Relaxed crystal structures

FePd23Sb12Te12 (R3), relaxed in r2SCAN:
{"group": "R3", "cell": {"a": 14.414, "c": 17.008}, "sites": [["Fe", "3a", 0, 0, 0], ["Pd", "3a", 0, 0, 0.1566], ["Pd", "3a", 0, 0, 0.3337], ["Pd", "3a", 0, 0, 0.4987], ["Pd", "3a", 0, 0, 0.6722], ["Pd", "3a", 0, 0, 0.8367], ["Pd", "9b", 0.0003, 0.5001, 0.1668], ["Pd", "9b", 0.0004, 0.5007, 0.0037], ["Pd", "9b", 0.0009, 0.4999, 0.4999], ["Pd", "9b", 0.0017, 0.5005, 0.3371], ["Pd", "9b", 0.1659, 0.3347, 0.1659], ["Pd", "9b", 0.1662, 0.8308, 0.0028], ["Sb", "9b", 0.0003, 0.1697, 0.0837], ["Sb", "9b", 0.0002, 0.6675, 0.4184], ["Sb", "9b", 0.0006, 0.166, 0.4173], ["Sb", "9b", 0.167, 0.0007, 0.7522], ["Te", "9b", 0.0001, 0.834, 0.9214], ["Te", "9b", 0.0008, 0.334, 0.2522], ["Te", "9b", 0.0006, 0.8344, 0.2496], ["Te", "9b", 0.1667, 0.1661, 0.5853]]}

Pd23CuSb12Te12 (R3), relaxed in r2SCAN:
{"group": "R3", "cell": {"a": 14.402, "c": 17.009}, "sites": [["Pd", "3a", 0, 0, 0], ["Pd", "3a", 0, 0, 0.1647], ["Pd", "3a", 0, 0, 0.338], ["Pd", "3a", 0, 0, 0.5027], ["Pd", "3a", 0, 0, 0.6798], ["Pd", "9b", 0.0001, 0.5008, 0.8327], ["Pd", "9b", 0.001, 0.5015, 0.1664], ["Pd", "9b", 0.0023, 0.4998, 0.0033], ["Pd", "9b", 0.1666, 0.3342, 0.8321], ["Pd", "9b", 0.1671, 0.3352, 0.6693], ["Pd", "9b", 0.1668, 0.8331, 0.0029], ["Cu", "3a", 0, 0, 0.8359], ["Sb", "9b", 0.0007, 0.1665, 0.0835], ["Sb", "9b", 0.0006, 0.6668, 0.0843], ["Sb", "9b", 0.1636, 0.4966, 0.418], ["Sb", "9b", 0.1662, 0.0006, 0.4193], ["Te", "9b", 0.0001, 0.3328, 0.2514], ["Te", "9b", 0.0006, 0.8342, 0.9152], ["Te", "9b", 0.1663, 0.1659, 0.251], ["Te", "9b", 0.1659, 0.1656, 0.5874]]}

TaPd23Sb12Te12 (R3), relaxed in r2SCAN:
{"group": "R3", "cell": {"a": 14.441, "c": 17.059}, "sites": [["Ta", "3a", 0, 0, 0], ["Pd", "3a", 0, 0, 0.1578], ["Pd", "3a", 0, 0, 0.3324], ["Pd", "3a", 0, 0, 0.4974], ["Pd", "3a", 0, 0, 0.6694], ["Pd", "3a", 0, 0, 0.8317], ["Pd", "9b", 0.0013, 0.4985, 0.4989], ["Pd", "9b", 0.0012, 0.5013, 0.0026], ["Pd", "9b", 0.0026, 0.5017, 0.336], ["Pd", "9b", 0.1652, 0.3347, 0.1646], ["Pd", "9b", 0.1662, 0.3339, 0.4989], ["Pd", "9b", 0.1665, 0.8288, 0.0018], ["Sb", "9b", 0.0004, 0.1733, 0.0842], ["Sb", "9b", 0, 0.6684, 0.4165], ["Sb", "9b", 0.0014, 0.1657, 0.4166], ["Sb", "9b", 0.1665, 0.4987, 0.4159], ["Te", "9b", 0.0008, 0.3352, 0.2529], ["Te", "9b", 0.0008, 0.8337, 0.2489], ["Te", "9b", 0.0011, 0.834, 0.9185], ["Te", "9b", 0.1668, 0.6682, 0.2492]]}

RhPd23Sb12Te12 (R3), relaxed in r2SCAN:
{"group": "R3", "cell": {"a": 14.352, "c": 17.1}, "sites": [["Rh", "3a", 0, 0, 0], ["Pd", "3a", 0, 0, 0.164], ["Pd", "3a", 0, 0, 0.3334], ["Pd", "3a", 0, 0, 0.4954], ["Pd", "3a", 0, 0, 0.6648], ["Pd", "3a", 0, 0, 0.8267], ["Pd", "9b", 0.0003, 0.5, 0.9992], ["Pd", "9b", 0, 0.5006, 0.3318], ["Pd", "9b", 0.0034, 0.5013, 0.8279], ["Pd", "9b", 0.1671, 0.8328, 0.8278], ["Pd", "9b", 0.1669, 0.833, 0.999], ["Pd", "9b", 0.1678, 0.8321, 0.4951], ["Sb", "9b", 0.0002, 0.1674, 0.4147], ["Sb", "9b", 0.0005, 0.6667, 0.7471], ["Sb", "9b", 0.0006, 0.1671, 0.7463], ["Sb", "9b", 0.1635, 0.0007, 0.0777], ["Te", "9b", 0.0002, 0.3329, 0.9146], ["Te", "9b", 0.0012, 0.8369, 0.9164], ["Te", "9b", 0.1663, 0.6678, 0.2464], ["Te", "9b", 0.1666, 0.6669, 0.9148]]}

Pd23ZnSb12Te12 (R3), relaxed in r2SCAN:
{"group": "R3", "cell": {"a": 14.452, "c": 16.987}, "sites": [["Pd", "3a", 0, 0, 0], ["Pd", "3a", 0, 0, 0.1658], ["Pd", "3a", 0, 0, 0.341], ["Pd", "3a", 0, 0, 0.5067], ["Pd", "3a", 0, 0, 0.6887], ["Pd", "9b", 0.0021, 0.502, 0.1688], ["Pd", "9b", 0.0052, 0.5012, 0.0052], ["Pd", "9b", 0.1656, 0.8319, 0.1687], ["Pd", "9b", 0.1667, 0.3349, 0.8341], ["Pd", "9b", 0.1674, 0.3357, 0.0058], ["Pd", "9b", 0.1668, 0.3357, 0.6713], ["Zn", "3a", 0, 0, 0.8399], ["Sb", "9b", 0.0002, 0.668, 0.4208], ["Sb", "9b", 0.0016, 0.1668, 0.0853], ["Sb", "9b", 0.1578, 0.4903, 0.4176], ["Sb", "9b", 0.1655, 0.001, 0.4226], ["Te", "9b", 0.001, 0.8301, 0.9194], ["Te", "9b", 0.0017, 0.3345, 0.9195], ["Te", "9b", 0.1653, 0.1645, 0.5915], ["Te", "9b", 0.1655, 0.165, 0.2528]]}

CrPd23Sb12Te12 (R3), relaxed in r2SCAN:
{"group": "R3", "cell": {"a": 14.393, "c": 17.093}, "sites": [["Cr", "3a", 0, 0, 0], ["Pd", "3a", 0, 0, 0.1617], ["Pd", "3a", 0, 0, 0.3347], ["Pd", "3a", 0, 0, 0.4979], ["Pd", "3a", 0, 0, 0.6687], ["Pd", "3a", 0, 0, 0.8311], ["Pd", "9b", 0, 0.5005, 0.3362], ["Pd", "9b", 0.0011, 0.4996, 0.4989], ["Pd", "9b", 0.0008, 0.501, 0.0027], ["Pd", "9b", 0.1656, 0.3337, 0.1656], ["Pd", "9b", 0.1667, 0.334, 0.4984], ["Pd", "9b", 0.167, 0.8328, 0.0029], ["Sb", "9b", 0.0007, 0.1666, 0.4172], ["Sb", "9b", 0.0011, 0.6674, 0.0835], ["Sb", "9b", 0.1639, 0.4969, 0.7524], ["Sb", "9b", 0.1667, 0.4997, 0.4166], ["Te", "9b", 0.0001, 0.3346, 0.2523], ["Te", "9b", 0.0007, 0.8339, 0.9179], ["Te", "9b", 0.1664, 0.667, 0.2504], ["Te", "9b", 0.1665, 0.1663, 0.25]]}

Pd23AuSb12Te12 (R3), relaxed in r2SCAN:
{"group": "R3", "cell": {"a": 14.433, "c": 17.072}, "sites": [["Pd", "3a", 0, 0, 0], ["Pd", "3a", 0, 0, 0.1635], ["Pd", "3a", 0, 0, 0.3347], ["Pd", "3a", 0, 0, 0.6642], ["Pd", "3a", 0, 0, 0.8275], ["Pd", "9b", 0, 0.5001, 0.4958], ["Pd", "9b", 0.001, 0.5007, 0.8289], ["Pd", "9b", 0.0037, 0.5023, 0.6658], ["Pd", "9b", 0.1669, 0.3343, 0.3324], ["Pd", "9b", 0.1665, 0.3343, 0.495], ["Pd", "9b", 0.1676, 0.336, 0.6665], ["Au", "3a", 0, 0, 0.4955], ["Sb", "9b", 0.0009, 0.1669, 0.7466], ["Sb", "9b", 0.0007, 0.667, 0.7478], ["Sb", "9b", 0.1613, 0.4937, 0.0781], ["Sb", "9b", 0.1657, 0, 0.0818], ["Te", "9b", 0.0006, 0.3338, 0.5807], ["Te", "9b", 0.0012, 0.8293, 0.583], ["Te", "9b", 0.1658, 0.1653, 0.9135], ["Te", "9b", 0.1667, 0.1661, 0.2488]]}

Pd23HgSb12Te12 (R3), relaxed in r2SCAN:
{"group": "R3", "cell": {"a": 14.488, "c": 17.064}, "sites": [["Pd", "3a", 0, 0, 0], ["Pd", "3a", 0, 0, 0.164], ["Pd", "3a", 0, 0, 0.3368], ["Pd", "3a", 0, 0, 0.6619], ["Pd", "3a", 0, 0, 0.8259], ["Pd", "9b", 0.0019, 0.5011, 0.8281], ["Pd", "9b", 0.0073, 0.5042, 0.6644], ["Pd", "9b", 0.1664, 0.3352, 0.3311], ["Pd", "9b", 0.1664, 0.3346, 0.4936], ["Pd", "9b", 0.1664, 0.8326, 0.8287], ["Pd", "9b", 0.1684, 0.3384, 0.6663], ["Hg", "3a", 0, 0, 0.496], ["Sb", "9b", 0, 0.6679, 0.0812], ["Sb", "9b", 0.0018, 0.1673, 0.7454], ["Sb", "9b", 0.1554, 0.4868, 0.0738], ["Sb", "9b", 0.1649, 0.0004, 0.082], ["Te", "9b", 0.0018, 0.3342, 0.579], ["Te", "9b", 0.0021, 0.8249, 0.5849], ["Te", "9b", 0.1651, 0.1642, 0.9119], ["Te", "9b", 0.1664, 0.1655, 0.2496]]}

Pd23SnSb12Te12 (R3), relaxed in r2SCAN:
{"group": "R3", "cell": {"a": 14.525, "c": 17.029}, "sites": [["Pd", "3a", 0, 0, 0], ["Pd", "3a", 0, 0, 0.1642], ["Pd", "3a", 0, 0, 0.3355], ["Pd", "3a", 0, 0, 0.6602], ["Pd", "3a", 0, 0, 0.825], ["Pd", "9b", 0.0042, 0.5023, 0.8295], ["Pd", "9b", 0.0067, 0.5045, 0.6659], ["Pd", "9b", 0.1669, 0.3354, 0.3325], ["Pd", "9b", 0.167, 0.336, 0.4953], ["Pd", "9b", 0.1668, 0.8326, 0.8294], ["Pd", "9b", 0.1682, 0.3378, 0.6669], ["Sn", "3a", 0, 0, 0.4928], ["Sb", "9b", 0.002, 0.1674, 0.7464], ["Sb", "9b", 0.0023, 0.6674, 0.7493], ["Sb", "9b", 0.1524, 0.484, 0.077], ["Sb", "9b", 0.1646, 0.0008, 0.0822], ["Te", "9b", 0.0004, 0.8357, 0.9128], ["Te", "9b", 0.0014, 0.8243, 0.5848], ["Te", "9b", 0.0019, 0.3347, 0.5787], ["Te", "9b", 0.1668, 0.1656, 0.2499]]}
